Relaxed structures from a DFT study of an O vacancy near the interface of amorphous Al2O3 on β-Ga2O3(-201)

They can include metastable forms and reference structures, such as a clean host or a free molecule. Learned potentials proposed many of the starting structures, and made any amorphous part.

A periodic cell (Al48Ga60O161), relaxed in r2SCAN:
269
Lattice="10.5862 0 0 0.3246 10.5813 0 0 0 25.3893" pbc="T T T"
Al 0.445 9.923 0.01
Ga 1.513 4.307 0.196
Ga 5.95 8.661 0.187
Ga 3.652 6.608 0.262
Ga 7.774 0.191 0.358
Ga 9.938 2.2 0.363
O 3.257 4.843 0.819
O 5.413 6.931 0.813
O 1.015 2.701 1.037
O 7.6 9.102 1.028
O 9.569 0.474 1.146
O 0.272 5.549 1.105
O 4.782 9.953 1.103
O 3.931 1.95 1.198
O 8.728 3.427 1.217
O 6.175 4.065 1.21
O 8.305 6.15 1.181
O 6.65 1.426 1.292
O 2.58 7.694 1.267
O 10.47 8.52 1.292
O 1.843 10.442 1.291
Ga 6.447 5.888 2.047
Ga 4.279 3.792 2.057
Ga 2.071 1.629 2.196
Ga 0.991 7.15 2.184
Ga 8.666 8.034 2.175
Ga 3.19 9.281 2.156
Ga 5.074 0.798 2.419
Ga 9.401 5.005 2.43
Ga 7.228 2.905 2.494
Ga 10.832 10.11 2.61
O 4.901 5.316 3.135
O 2.764 3.188 3.182
O 7.097 7.374 3.171
O 3.309 0.403 3.268
O 5.49 2.525 3.345
O 9.862 6.754 3.266
O 7.698 4.617 3.351
O 2.037 6.042 3.425
O 4.263 8.198 3.415
O 1.481 8.842 3.388
O 9.248 9.463 3.445
O 0.614 1.09 3.453
O 10.495 3.924 3.521
O 6.438 10.26 3.531
O 8.331 1.78 3.562
Ga 1.636 4.356 4.031
Ga 3.748 6.506 3.952
Ga 5.963 8.541 4.023
Ga 7.786 0.118 4.138
Ga 10.006 2.27 4.145
Ga 3.184 0.529 5.13
Ga 9.748 6.894 5.13
Ga 5.37 2.649 5.194
Ga 7.569 4.765 5.198
Ga 1.377 8.96 5.225
O 4.879 0.962 5.723
O 7.072 3.081 5.747
O 9.269 5.213 5.726
O 0.843 7.291 5.744
O 3.061 9.442 5.743
O 4.222 3.843 5.947
O 1.484 4.485 5.913
O 6.413 5.956 5.942
O 3.657 6.61 5.864
O 5.849 8.709 5.906
O 7.683 0.267 5.986
O 2.054 1.714 5.957
O 9.867 2.391 5.991
O 8.6 8.06 5.952
O 10.79 10.168 5.976
Ga 4.851 5.383 6.936
Ga 1.897 6.234 6.943
Ga 4.091 8.356 6.937
Ga 0.501 1.133 6.978
Ga 8.1 2.027 7.009
Ga 2.673 3.254 6.959
Ga 10.29 4.145 6.978
Ga 7.048 7.487 6.956
Ga 9.229 9.591 6.978
Ga 6.247 10.483 6.968
O 9.313 0.776 8.001
O 6.541 1.443 8.005
O 0.915 2.9 7.989
O 8.732 3.57 8.011
O 3.099 5.022 7.98
O 0.351 5.659 8.002
O 5.275 7.12 7.972
O 2.526 7.779 7.957
O 7.455 9.232 7.988
O 4.712 9.888 7.985
O 1.535 0.067 8.22
O 3.713 2.195 8.208
O 5.888 4.322 8.214
O 8.081 6.424 8.218
O 10.262 8.526 8.222
Ga 3.235 0.507 8.756
Ga 5.397 2.645 8.784
Ga 7.575 4.758 8.799
Ga 9.777 6.846 8.787
Ga 1.378 8.959 8.765
Ga 0.789 3.037 9.847
Ga 2.978 5.143 9.846
Ga 5.172 7.242 9.837
Ga 7.348 9.354 9.848
Ga 9.196 0.901 9.856
O 0.304 1.352 10.411
O 2.488 3.462 10.408
O 4.668 5.578 10.435
O 6.86 7.676 10.426
O 9.036 9.801 10.42
O 3.122 0.631 10.623
O 8.039 2.101 10.634
O 10.214 4.228 10.63
O 4.006 8.428 10.614
O 1.255 9.082 10.631
O 6.188 10.56 10.613
O 5.294 2.763 10.654
O 7.471 4.883 10.672
O 1.826 6.327 10.661
O 9.665 6.978 10.66
Ga 1.353 0.269 11.621
Ga 6.481 1.515 11.642
Ga 4.642 9.971 11.617
Ga 3.531 2.399 11.658
Ga 8.667 3.645 11.654
Ga 5.697 4.518 11.702
Ga 0.259 5.752 11.68
Ga 7.89 6.618 11.708
Ga 2.457 7.86 11.652
Ga 10.084 8.725 11.66
O 1.988 1.794 12.643
O 10.706 10.275 12.632
O 4.734 1.16 12.716
O 6.929 3.284 12.736
O 4.13 3.942 12.671
O 6.324 6.053 12.708
O 8.528 8.16 12.668
O 2.877 9.599 12.661
O 7.515 0.439 12.847
O 9.708 2.575 12.845
O 9.115 5.397 12.781
O 0.684 7.521 12.779
O 5.675 8.901 12.839
O 1.293 4.668 12.857
O 3.46 6.836 12.951
Ga 9.217 0.89 13.35
Ga 0.823 2.987 13.392
Ga 7.364 9.338 13.409
Ga 2.965 5.138 13.451
Ga 5.16 7.256 13.466
Al 2.795 9.715 14.427
Al 4.671 1.194 14.518
Al 6.885 3.364 14.529
Al 9.14 5.468 14.605
Al 0.563 7.621 14.59
O 6.3 1.746 15.013
O 4.449 10.137 14.951
O 8.537 3.846 15.107
O 0.191 5.955 15.121
O 2.17 8.215 15.147
O 1.296 0.216 15.152
O 9.083 0.972 15.193
O 0.741 2.888 15.223
O 5.673 4.515 15.216
O 2.879 5.027 15.263
O 8.02 6.655 15.329
O 5.341 7.354 15.318
O 7.263 9.47 15.256
O 3.529 2.289 15.365
O 9.993 8.734 15.395
Al 6.44 6.052 15.93
Al 1.858 1.686 16.011
Al 7.309 0.637 16.108
Al 4.067 3.883 16.092
Al 9.655 2.7 16.222
Al 5.572 9.029 16.169
Al 10.499 10.329 16.176
Al 1.365 5.145 16.449
Al 8.47 8.278 16.434
Al 2.351 8.287 16.945
O 5.652 0.11 17.07
O 0.114 1.342 17.129
O 7.98 2.19 17.134
O 10.49 4.148 17.191
O 8.738 10.168 17.225
O 1.52 6.77 17.347
O 3.959 9.014 17.266
O 2.668 4.179 17.443
O 6.936 5.238 17.415
O 6.755 8.063 17.358
O 1.042 9.416 17.468
O 2.604 1.006 17.552
O 5.11 3.497 17.659
O 9.32 7.181 17.712
Al 4.091 0.107 17.907
Al 6.983 3.397 18.093
Al 1.076 0.392 18.3
Al 8.219 5.94 18.384
Al 3.839 4.109 18.717
Al 0.339 7.426 18.688
Al 7.816 0.579 18.795
Al 10.235 4.095 18.927
O 8.476 4.246 18.998
Al 6.647 8.272 19.137
O 6.611 1.946 19.232
O 10.739 5.737 19.54
O 4.369 0.391 19.656
O 4.263 5.533 19.68
O 2.11 7.845 19.678
O 7.557 9.659 19.692
O 0.503 2.86 19.849
O 7.515 6.805 19.759
O 4.939 8.303 19.763
O 9.177 0.71 19.86
O 10.301 8.566 19.948
O 1.189 0.126 19.968
O 3.527 2.917 19.991
Al 3.629 7.137 20.146
Al 5.168 1.986 20.282
Al 1.969 3.054 20.822
Al 4.415 9.696 20.835
Al 10.561 1.268 20.899
Al 1.23 9.067 20.898
Al 9.053 9.635 20.872
O 5.771 3.667 21.198
Al 0.427 5.847 21.277
Al 5.096 5.304 21.356
Al 8.052 6.51 21.439
O 1.743 4.659 21.639
O 9.363 5.278 21.847
O 2.927 9.396 21.81
O 1.597 1.792 21.939
O 4.095 6.769 21.857
O 10.581 10.262 21.918
O 5.144 1.398 22.004
O 0.917 7.344 22.041
O 8.616 8.085 21.972
O 6.448 6.228 22.105
O 5.577 9.289 22.1
O 9.551 2.274 22.249
O 7.795 0.099 22.25
Al 6.152 0.087 22.739
Al 5.096 3.072 22.758
Al 5.509 7.637 22.881
Al 9.249 3.837 23.008
Al 2.847 4.719 23.102
Al 9.249 0.693 23.204
Al 3.104 9.389 23.613
Al 1.802 1.682 23.67
Al 8.62 8.255 23.741
Al 0.934 7.292 23.789
O 6.901 7.969 24.046
O 3.15 0.527 24.113
O 2.328 3.315 24.087
O 7.94 4.42 24.151
O 2.181 6.034 24.195
O 4.269 8.139 24.203
O 0.284 0.992 24.336
O 9.795 6.958 24.261
O 1.507 8.901 24.276
O 5.564 2.587 24.367
O 10.369 4.149 24.406
O 9.376 9.75 24.373
O 6.273 10.577 24.5
O 8.311 1.751 24.615
Al 4.615 1.064 25.15
Al 7.1 3.178 25.201
Al 9.281 5.454 25.178

A periodic cell (Al48Ga60O161), relaxed in r2SCAN:
269
Lattice="10.5862 0 0 0.3246 10.5813 0 0 0 25.3893" pbc="T T T"
Al 0.478 9.906 0.012
Ga 3.601 6.701 0.12
Ga 5.977 8.654 0.166
Ga 7.831 0.134 0.387
Ga 9.921 2.198 0.362
O 3.539 4.708 0.488
O 5.4 6.947 0.778
O 0.986 2.809 0.978
O 8.322 6.138 1.15
O 7.601 9.089 1.058
O 4.784 9.96 1.083
O 9.602 0.465 1.178
O 6.662 1.457 1.248
O 3.891 1.906 1.206
O 8.66 3.377 1.2
O 6.171 4.043 1.187
O 0.296 5.545 1.153
O 2.639 7.686 1.338
O 10.491 8.505 1.313
O 1.863 10.452 1.288
Ga 6.418 5.906 1.997
Ga 2.055 1.674 2.128
Ga 4.322 3.772 2.07
Ga 1.022 7.183 2.216
Ga 8.681 8.047 2.216
Ga 3.205 9.296 2.183
Ga 5.062 0.801 2.428
Ga 9.373 4.987 2.448
Ga 7.245 2.908 2.516
Ga 10.854 10.127 2.624
O 2.754 3.241 3.104
O 4.876 5.331 3.079
O 7.096 7.364 3.155
O 3.315 0.406 3.274
O 5.489 2.529 3.339
O 7.682 4.624 3.348
O 9.853 6.749 3.27
O 0.637 1.129 3.423
O 2.049 6.04 3.41
O 4.285 8.214 3.434
O 1.49 8.861 3.408
O 10.486 3.921 3.517
O 9.265 9.471 3.459
O 6.459 10.264 3.505
O 8.34 1.774 3.568
Ga 3.753 6.524 3.947
Ga 1.628 4.364 4.025
Ga 5.984 8.545 4.03
Ga 7.794 0.118 4.157
Ga 10.015 2.268 4.157
Ga 3.183 0.531 5.133
Ga 9.744 6.899 5.14
Ga 5.372 2.648 5.207
Ga 7.565 4.774 5.205
Ga 1.375 8.968 5.25
O 4.886 0.957 5.709
O 7.078 3.081 5.732
O 9.269 5.212 5.716
O 0.847 7.288 5.729
O 3.063 9.445 5.747
O 2.051 1.723 5.947
O 4.218 3.851 5.929
O 1.482 4.487 5.901
O 6.406 5.969 5.931
O 3.658 6.614 5.855
O 8.596 8.072 5.948
O 5.859 8.72 5.906
O 7.682 0.274 5.993
O 9.867 2.396 5.993
O 10.783 10.185 5.97
Ga 4.848 5.39 6.936
Ga 1.897 6.239 6.943
Ga 4.092 8.363 6.942
Ga 0.502 1.142 6.99
Ga 8.099 2.034 7.017
Ga 2.671 3.26 6.96
Ga 10.288 4.151 6.982
Ga 7.047 7.496 6.965
Ga 9.227 9.601 6.992
Ga 6.247 10.49 6.978
O 2.522 7.785 7.948
O 9.311 0.785 8.005
O 6.535 1.456 7.998
O 0.915 2.908 7.987
O 8.726 3.581 8.003
O 3.097 5.027 7.972
O 0.348 5.668 7.99
O 5.273 7.127 7.969
O 7.455 9.24 7.992
O 4.711 9.896 7.982
O 1.54 0.066 8.21
O 3.718 2.195 8.193
O 5.891 4.323 8.196
O 8.086 6.425 8.205
O 10.272 8.526 8.209
Ga 3.235 0.514 8.765
Ga 5.393 2.655 8.793
Ga 7.571 4.766 8.805
Ga 9.778 6.852 8.793
Ga 1.381 8.963 8.776
Ga 2.973 5.155 9.85
Ga 5.165 7.255 9.844
Ga 9.191 0.914 9.867
Ga 0.785 3.047 9.854
Ga 7.342 9.367 9.86
O 0.307 1.357 10.398
O 2.49 3.469 10.393
O 4.668 5.583 10.419
O 6.86 7.682 10.411
O 9.038 9.806 10.408
O 3.117 0.641 10.623
O 8.029 2.117 10.628
O 10.208 4.243 10.621
O 1.819 6.344 10.65
O 3.998 8.442 10.609
O 1.252 9.092 10.632
O 6.179 10.577 10.607
O 5.288 2.776 10.653
O 7.465 4.894 10.668
O 9.663 6.991 10.656
Ga 1.348 0.282 11.63
Ga 4.636 9.984 11.626
Ga 6.474 1.531 11.651
Ga 3.525 2.414 11.665
Ga 8.661 3.66 11.661
Ga 5.689 4.532 11.709
Ga 0.254 5.766 11.684
Ga 7.882 6.633 11.71
Ga 2.451 7.871 11.662
Ga 10.079 8.737 11.667
O 1.977 1.814 12.634
O 10.698 10.291 12.623
O 4.725 1.173 12.714
O 6.92 3.3 12.739
O 4.12 3.96 12.666
O 6.313 6.07 12.695
O 8.518 8.178 12.657
O 2.871 9.61 12.664
O 7.514 0.446 12.834
O 9.71 2.58 12.83
O 1.296 4.678 12.846
O 9.11 5.412 12.768
O 0.679 7.533 12.781
O 5.675 8.907 12.828
O 3.457 6.841 12.945
Ga 9.21 0.903 13.355
Ga 0.816 3.004 13.4
Ga 7.357 9.352 13.419
Ga 2.959 5.149 13.47
Ga 5.154 7.268 13.476
Al 2.788 9.729 14.438
Al 4.66 1.211 14.524
Al 6.873 3.385 14.543
Al 9.127 5.489 14.599
Al 0.557 7.633 14.603
O 4.445 10.149 14.942
O 6.289 1.758 15.001
O 1.295 0.249 15.137
O 8.538 3.864 15.078
O 10.765 5.963 15.111
O 9.077 0.98 15.189
O 0.736 2.918 15.227
O 5.662 4.539 15.228
O 2.162 8.23 15.156
O 2.869 5.04 15.278
O 8.001 6.681 15.299
O 5.322 7.37 15.318
O 7.251 9.49 15.258
O 3.523 2.311 15.367
O 9.979 8.754 15.386
Al 1.852 1.71 16.017
Al 6.438 6.083 15.957
Al 7.297 0.669 16.12
Al 4.061 3.9 16.123
Al 9.633 2.724 16.222
Al 5.55 9.05 16.172
Al 10.494 10.346 16.175
Al 8.45 8.288 16.422
Al 1.348 5.141 16.458
Al 2.334 8.301 16.966
O 5.635 0.126 17.073
O 0.104 1.363 17.118
O 7.957 2.232 17.081
O 10.464 4.161 17.198
O 8.711 10.188 17.235
O 1.489 6.775 17.334
O 6.726 8.056 17.331
O 3.942 9.043 17.269
O 6.98 5.23 17.4
O 1.037 9.454 17.442
O 2.651 4.175 17.456
O 2.604 1.032 17.558
O 5.096 3.523 17.681
O 9.294 7.191 17.678
Al 4.086 0.131 17.934
Al 6.972 3.394 18.1
Al 1.071 0.423 18.293
Al 8.275 5.895 18.392
Al 0.299 7.394 18.672
Al 7.776 0.524 18.826
Al 3.807 4.09 18.763
Al 10.223 4.042 18.943
O 8.46 4.186 19.011
Al 6.622 8.216 19.115
O 6.602 1.913 19.206
O 10.58 5.749 19.518
O 2.09 7.823 19.642
O 4.374 0.392 19.698
O 4.196 5.501 19.738
O 7.495 6.763 19.725
O 4.913 8.265 19.731
O 7.523 9.603 19.701
O 0.492 2.761 19.801
O 1.172 0.081 19.945
O 9.134 0.654 19.898
O 10.287 8.553 19.908
O 3.523 2.875 20.022
Al 3.588 7.096 20.165
Al 5.181 2.017 20.306
Al 1.945 3.081 20.846
Al 4.396 9.637 20.788
Al 9.058 9.57 20.846
Al 10.572 1.222 20.877
Al 1.217 9.025 20.859
O 5.785 3.733 21.06
Al 0.41 5.796 21.262
Al 8.004 6.452 21.397
O 1.67 4.657 21.452
Al 4.97 5.273 21.482
O 9.284 5.23 21.847
O 2.907 9.364 21.759
O 1.578 1.753 21.913
O 4.099 6.827 21.863
O 8.62 8.011 21.908
O 10.609 10.201 21.918
O 5.531 1.473 22.015
O 0.894 7.331 22.006
O 6.427 6.206 22.12
O 5.521 9.295 22.104
O 9.545 2.189 22.242
O 8.173 10.489 22.331
Al 6.192 0.005 22.742
Al 5.919 3.104 22.725
Al 5.491 7.613 22.846
Al 9.089 3.754 22.904
Al 9.299 0.618 23.202
Al 3.091 9.346 23.535
Al 1.801 1.623 23.617
O 7.393 3.694 23.576
Al 8.615 8.316 23.64
Al 0.945 7.306 23.739
O 6.903 8.011 24.006
O 3.123 0.451 24.069
O 2.393 3.197 24.133
Al 3.995 3.958 24.22
O 9.803 7.058 24.232
O 4.243 8.116 24.193
O 0.29 0.987 24.348
O 1.524 8.903 24.261
O 10.014 4.221 24.401
O 9.425 9.715 24.415
O 5.261 2.564 24.459
O 1.971 6.089 24.507
O 6.258 10.569 24.502
O 8.312 1.623 24.651
Al 4.511 0.91 25.164
Al 7.019 2.919 25.273
Al 9.551 5.709 25.308
Ga 1.495 4.386 25.385

A periodic cell (Al48Ga60O161, charge +2), relaxed in HSE06:
269
Lattice="10.5862 0 0 0.3246 10.5813 0 0 0 25.3893" pbc="T T T"
Al 0.578 10.026 0.044
Ga 1.8 4.48 0.137
Ga 10.017 2.401 0.291
Ga 6.159 8.856 0.323
Ga 3.881 6.796 0.377
Ga 8.032 0.286 0.522
O 3.503 4.996 0.674
O 1.198 2.842 0.799
O 5.628 7.109 0.841
O 6.266 4.089 1.148
O 0.443 5.619 1.06
O 7.775 9.237 1.112
O 4.833 10.033 1.132
O 9.763 0.62 1.173
O 6.748 1.528 1.245
O 3.968 1.986 1.201
O 8.444 6.199 1.184
O 2.698 7.807 1.288
O 10.589 8.604 1.339
O 1.96 10.537 1.288
O 8.886 3.472 1.359
Ga 4.412 3.885 2.035
Ga 2.154 1.761 2.136
Ga 6.6 5.981 2.083
Ga 1.119 7.266 2.237
Ga 3.27 9.388 2.239
Ga 8.821 8.136 2.267
Ga 5.121 0.905 2.455
Ga 7.35 2.994 2.501
Ga 9.481 5.035 2.461
Ga 0.374 10.229 2.646
O 2.836 3.343 3.066
O 4.998 5.433 3.057
O 7.224 7.483 3.179
O 3.384 0.493 3.295
O 5.576 2.616 3.326
O 9.974 6.809 3.27
O 0.725 1.244 3.4
O 7.742 4.724 3.352
O 2.163 6.122 3.403
O 4.381 8.268 3.418
O 1.587 8.945 3.416
O 10.61 4.003 3.525
O 9.369 9.588 3.463
O 6.54 10.345 3.495
O 8.414 1.851 3.577
Ga 1.739 4.45 4.045
Ga 3.862 6.587 3.979
Ga 6.066 8.635 4.047
Ga 7.867 0.203 4.175
Ga 10.091 2.359 4.158
Ga 3.248 0.577 5.165
Ga 5.434 2.697 5.203
Ga 7.62 4.816 5.226
Ga 9.815 6.928 5.159
Ga 1.444 9.006 5.273
O 4.955 1.004 5.701
O 7.138 3.122 5.728
O 9.332 5.241 5.704
O 0.92 7.322 5.72
O 3.136 9.479 5.74
O 4.272 3.885 5.934
O 1.554 4.531 5.909
O 6.458 6.003 5.945
O 3.727 6.651 5.864
O 5.919 8.762 5.911
O 7.737 0.308 6.004
O 2.104 1.756 5.965
O 9.925 2.434 5.993
O 8.659 8.099 5.953
O 10.844 10.214 5.982
Ga 4.897 5.421 6.95
Ga 0.547 1.176 6.997
Ga 8.144 2.067 7.026
Ga 2.721 3.294 6.969
Ga 10.33 4.178 6.994
Ga 1.942 6.269 6.96
Ga 7.098 7.531 6.969
Ga 4.141 8.396 6.959
Ga 9.277 9.631 6.995
Ga 6.294 10.526 6.989
O 2.558 7.823 7.941
O 9.348 0.81 8.008
O 6.576 1.492 7.998
O 0.948 2.936 7.994
O 8.761 3.617 7.998
O 3.134 5.052 7.983
O 0.38 5.704 7.983
O 5.309 7.155 7.978
O 7.492 9.262 7.996
O 4.749 9.938 7.977
O 1.575 0.09 8.219
O 3.753 2.22 8.203
O 5.925 4.346 8.208
O 8.12 6.448 8.212
O 10.306 8.548 8.217
Ga 3.266 0.541 8.768
Ga 5.427 2.678 8.795
Ga 7.604 4.791 8.809
Ga 9.808 6.877 8.797
Ga 1.412 8.99 8.778
Ga 5.178 7.238 9.849
Ga 9.203 0.894 9.868
Ga 0.794 3.031 9.859
Ga 2.983 5.136 9.857
Ga 7.355 9.347 9.861
O 0.311 1.346 10.411
O 2.493 3.455 10.404
O 4.673 5.571 10.429
O 6.865 7.669 10.427
O 9.043 9.793 10.419
O 3.124 0.626 10.629
O 8.04 2.082 10.649
O 10.212 4.213 10.64
O 4.006 8.416 10.624
O 1.259 9.076 10.637
O 6.189 10.544 10.625
O 5.294 2.753 10.658
O 7.472 4.874 10.675
O 1.824 6.313 10.669
O 9.667 6.971 10.663
Ga 1.342 0.258 11.632
Ga 6.474 1.501 11.644
Ga 4.633 9.962 11.62
Ga 3.518 2.385 11.666
Ga 8.659 3.631 11.658
Ga 5.683 4.503 11.706
Ga 0.247 5.74 11.683
Ga 7.877 6.602 11.717
Ga 2.45 7.849 11.651
Ga 10.072 8.711 11.67
O 1.967 1.785 12.644
O 10.687 10.265 12.632
O 4.706 1.132 12.722
O 6.899 3.255 12.734
O 4.107 3.935 12.663
O 6.302 6.04 12.703
O 8.508 8.148 12.668
O 2.854 9.582 12.67
O 9.082 5.371 12.786
O 0.653 7.499 12.783
O 7.489 0.419 12.864
O 9.683 2.557 12.86
O 1.267 4.651 12.863
O 5.648 8.891 12.855
O 3.434 6.821 12.955
Ga 9.191 0.872 13.347
Ga 0.798 2.97 13.392
Ga 2.938 5.125 13.441
Ga 7.338 9.316 13.409
Ga 5.135 7.239 13.455
Al 2.738 9.664 14.431
Al 4.616 1.136 14.515
Al 6.823 3.306 14.517
Al 9.072 5.415 14.606
Al 0.496 7.575 14.585
O 6.238 1.692 15.027
O 4.386 10.088 14.99
O 8.465 3.788 15.115
O 10.707 5.908 15.119
O 1.239 0.159 15.169
O 9.027 0.929 15.199
O 0.69 2.841 15.227
O 5.607 4.459 15.193
O 2.105 8.167 15.153
O 2.819 4.98 15.253
O 7.949 6.603 15.329
O 5.282 7.31 15.312
O 7.199 9.421 15.267
O 3.464 2.228 15.351
O 9.922 8.684 15.399
Al 6.367 5.993 15.905
Al 1.804 1.638 16.001
Al 4 3.827 16.04
Al 7.253 0.58 16.104
Al 9.589 2.63 16.197
Al 5.503 8.973 16.172
Al 10.437 10.274 16.163
Al 1.281 5.075 16.416
Al 8.376 8.238 16.417
Al 2.276 8.22 16.939
O 5.591 0.047 17.118
O 0.042 1.277 17.126
O 7.889 2.097 17.163
O 10.381 4.092 17.165
O 8.649 10.106 17.239
O 1.427 6.705 17.342
O 3.885 8.942 17.318
O 2.558 4.099 17.417
O 6.846 5.176 17.395
O 6.646 8.005 17.369
O 0.965 9.341 17.47
O 2.543 0.954 17.557
O 5.019 3.425 17.604
O 9.185 7.148 17.706
Al 4.013 0.043 17.906
Al 6.876 3.336 18.045
Al 1.015 0.327 18.265
Al 8.127 5.867 18.369
Al 3.753 4.02 18.648
Al 10.791 7.385 18.617
Al 7.665 0.518 18.776
Al 10.093 4.015 18.879
O 8.342 4.165 18.987
Al 6.517 8.176 19.128
O 6.465 1.939 19.249
O 4.254 5.505 19.511
O 10.493 5.704 19.483
O 4.26 0.281 19.703
O 1.97 7.764 19.653
O 7.401 9.577 19.72
O 0.352 2.748 19.769
O 7.337 6.682 19.759
O 1.073 0.06 19.936
O 8.993 0.615 19.914
O 4.813 8.073 19.912
O 10.196 8.505 19.916
O 3.423 2.881 19.975
Al 3.399 6.955 20.113
Al 5.029 1.894 20.292
Al 1.809 2.997 20.721
Al 1.127 9.013 20.845
Al 4.336 9.538 20.824
Al 8.973 9.562 20.827
Al 10.448 1.19 20.855
Al 5.078 5.348 21.135
Al 10.729 5.853 21.209
O 5.453 3.704 21.332
Al 7.883 6.496 21.432
O 1.412 4.599 21.471
O 9.115 5.242 21.835
O 2.865 9.241 21.778
O 5.52 1.344 21.941
O 1.531 1.758 21.874
O 3.608 6.053 21.852
O 8.556 8.008 21.917
O 10.549 10.18 21.905
O 0.819 7.284 21.991
O 6.213 6.344 22.096
O 9.463 2.183 22.205
O 5.474 9.238 22.151
O 8.163 10.399 22.453
Al 5.9 2.873 22.788
Al 2.446 5.046 22.829
Al 6.49 10.526 22.785
Al 8.973 3.731 22.91
Al 5.644 7.726 23.088
Al 9.325 0.655 23.243
O 7.286 3.709 23.502
Al 1.844 1.799 23.586
Al 8.671 8.467 23.636
Al 3.1 9.368 23.561
Al 0.866 7.413 23.732
O 2.411 3.522 23.79
O 3.107 0.522 24.037
O 4.187 7.969 24.114
O 7.012 8.069 24.111
O 1.857 6.014 24.167
O 9.78 7.128 24.235
O 0.337 1.109 24.297
O 1.536 8.949 24.264
O 5.348 2.437 24.386
O 9.864 4.215 24.374
O 9.529 9.805 24.46
O 6.161 10.493 24.509
O 8.345 1.723 24.669
Al 4.504 0.981 25.15
Al 6.895 2.902 25.229
Al 9.617 5.73 25.304
